Relaxed point defects in Ru7BeTi6 (R-3)

Each is one defect in a periodic cell, named by the atoms that it adds and removes. Nearby atoms may have rearranged, and its site needn't be the most stable one. Unless it was free, the lattice is the bulk crystal's, which may come from another functional.

One Ti vacancy (Be4Ru28Ti23), relaxed in r2SCAN:
55
Lattice="5.6758 -3.2769 -6.9945 0 6.5539 -6.9945 5.6758 3.2769 6.9945" pbc="T T T"
Ru 5.681 3.295 -11.375
Ru 6.491 0.95 -9.622
Ru 3.299 3.812 -9.649
Ru 7.287 5.147 -9.621
Be 5.673 3.256 -8.759
Ru 4.065 1.413 -7.876
Ru 8.116 2.82 -7.869
Ru 4.866 5.638 -7.913
Ti 6.483 1.01 -7.061
Ti 3.313 3.719 -7.053
Ti 7.256 5.146 -7.049
Ru 4.859 -0.933 -6.166
Ru 5.678 3.294 -6.132
Ru 9.731 4.683 -6.121
Ru 2.435 6.116 -6.127
Ti 7.212 -1.351 -5.258
Ti 0.822 4.274 -5.315
Ti 8.984 7.018 -5.309
Ti 7.989 2.784 -5.17
Ti 4.867 5.592 -5.199
Ti 4.22 1.405 -5.148
Ru 3.265 3.747 -4.369
Ru 7.307 5.166 -4.374
Ti 8.981 0.45 -3.568
Ti 1.59 1.853 -3.575
Ti 6.501 7.567 -3.568
Ru 4.936 -0.873 -3.539
Be 5.642 3.399 -3.478
Ti 9.782 4.735 -3.466
Ti 2.383 6.131 -3.461
Ru 4.009 1.42 -2.612
Ru 8.11 2.815 -2.643
Ru 4.876 5.646 -2.63
Ti 6.461 0.976 -1.949
Ti 3.286 3.748 -1.801
Ti 7.256 5.139 -1.798
Ti 2.385 -0.427 -1.7
Ti 10.555 2.293 -1.734
Ti 4.114 8.002 -1.692
Ru 8.908 0.474 -0.907
Ru 1.609 1.893 -0.867
Ru 5.678 3.275 -0.924
Ru 6.507 7.497 -0.887
Be 0.015 -0.005 -0.022
Ti 4.099 1.448 0.043
Ti 8.055 2.836 0.019
Ti 4.869 5.569 0.053
Ru 6.487 0.952 0.839
Ru 3.234 3.757 0.876
Ru 7.326 5.153 0.867
Be 5.682 3.295 1.733
Ru 4.047 1.42 2.618
Ru 8.12 2.823 2.597
Ru 4.864 5.63 2.61
Ru 5.685 3.288 4.347

One Ru vacancy (Be4Ru27Ti24), relaxed in r2SCAN:
55
Lattice="5.6758 -3.2769 -6.9945 0 6.5539 -6.9945 5.6758 3.2769 6.9945" pbc="T T T"
Ru 6.485 0.928 -9.615
Ru 3.237 3.751 -9.615
Ru 7.305 5.152 -9.615
Be 5.676 3.277 -8.614
Ru 4.06 1.422 -7.878
Ru 8.09 2.805 -7.878
Ru 4.878 5.604 -7.878
Ti 6.486 0.987 -7.022
Ti 3.288 3.72 -7.022
Ti 7.254 5.124 -7.022
Ru 4.867 -0.928 -6.122
Ru 5.676 3.277 -6.103
Ru 9.722 4.679 -6.122
Ru 2.439 6.08 -6.122
Ti 7.203 -1.491 -5.296
Ti 0.783 4.339 -5.296
Ti 9.042 6.983 -5.296
Ti 4.102 1.432 -5.178
Ti 8.06 2.836 -5.178
Ti 4.865 5.562 -5.178
Ru 6.489 0.919 -4.366
Ru 3.227 3.752 -4.366
Ru 7.312 5.16 -4.366
Ti 8.967 0.441 -3.565
Ti 1.574 1.845 -3.565
Ti 6.486 7.545 -3.565
Be 5.676 3.277 -3.491
Ti 4.892 -1.062 -3.447
Ti 9.825 4.768 -3.447
Ti 2.31 6.125 -3.447
Ru 4.054 1.386 -2.625
Ru 8.125 2.818 -2.625
Ru 4.849 5.627 -2.625
Ti 6.479 0.993 -1.807
Ti 3.296 3.723 -1.807
Ti 7.252 5.115 -1.807
Ti 2.388 -0.443 -1.721
Ti 10.541 2.29 -1.721
Ti 4.098 7.984 -1.721
Ru 8.938 0.472 -0.865
Ru 1.616 1.855 -0.865
Ru 5.676 3.277 -0.874
Ru 6.474 7.504 -0.865
Ti 4.1 1.439 0.059
Ti 8.055 2.831 0.059
Ti 4.873 5.561 0.059
Ru 6.503 0.927 0.876
Ru 3.227 3.736 0.876
Ru 7.298 5.168 0.876
Be 5.676 3.277 1.742
Ru 4.04 1.394 2.617
Ru 8.125 2.802 2.617
Ru 4.863 5.635 2.617
Ru 5.676 3.277 4.354
Be 5.676 3.277 6.865

One Be vacancy (Be3Ru28Ti24), relaxed in r2SCAN:
55
Lattice="5.6758 -3.2769 -6.9945 0 6.5539 -6.9945 5.6758 3.2769 6.9945" pbc="T T T"
Ru 5.676 3.277 -11.335
Ru 6.483 0.931 -9.616
Ru 3.24 3.751 -9.616
Ru 7.304 5.149 -9.616
Be 5.676 3.277 -8.743
Ru 4.05 1.405 -7.874
Ru 8.11 2.805 -7.874
Ru 4.868 5.621 -7.874
Ti 6.485 0.99 -7.049
Ti 3.291 3.719 -7.049
Ti 7.251 5.121 -7.049
Ru 4.86 -0.914 -6.116
Ru 5.676 3.277 -6.122
Ru 9.713 4.666 -6.116
Ru 2.454 6.079 -6.116
Ti 7.239 -1.445 -5.304
Ti 0.805 4.284 -5.304
Ti 8.983 6.992 -5.304
Ti 4.11 1.423 -5.198
Ti 8.064 2.848 -5.198
Ti 4.854 5.56 -5.198
Ru 6.493 0.934 -4.368
Ru 3.238 3.741 -4.368
Ru 7.297 5.156 -4.368
Ti 8.968 0.443 -3.553
Ti 1.575 1.843 -3.553
Ti 6.484 7.546 -3.553
Be 5.676 3.277 -3.497
Ti 4.867 -0.992 -3.441
Ti 9.777 4.711 -3.441
Ti 2.383 6.111 -3.441
Ru 4.055 1.397 -2.627
Ru 8.114 2.813 -2.627
Ru 4.859 5.62 -2.627
Ti 6.498 0.994 -1.797
Ti 3.288 3.706 -1.797
Ti 7.242 5.131 -1.797
Ti 2.368 -0.438 -1.69
Ti 10.547 2.27 -1.69
Ti 4.112 7.999 -1.69
Ru 8.897 0.475 -0.879
Ru 1.639 1.888 -0.879
Ru 5.676 3.277 -0.873
Ru 6.491 7.467 -0.879
Ti 4.1 1.433 0.054
Ti 8.061 2.835 0.054
Ti 4.866 5.563 0.054
Ru 6.484 0.933 0.88
Ru 3.242 3.749 0.88
Ru 7.302 5.149 0.88
Be 5.676 3.277 1.748
Ru 4.048 1.404 2.622
Ru 8.112 2.803 2.622
Ru 4.868 5.623 2.622
Ru 5.676 3.277 4.34
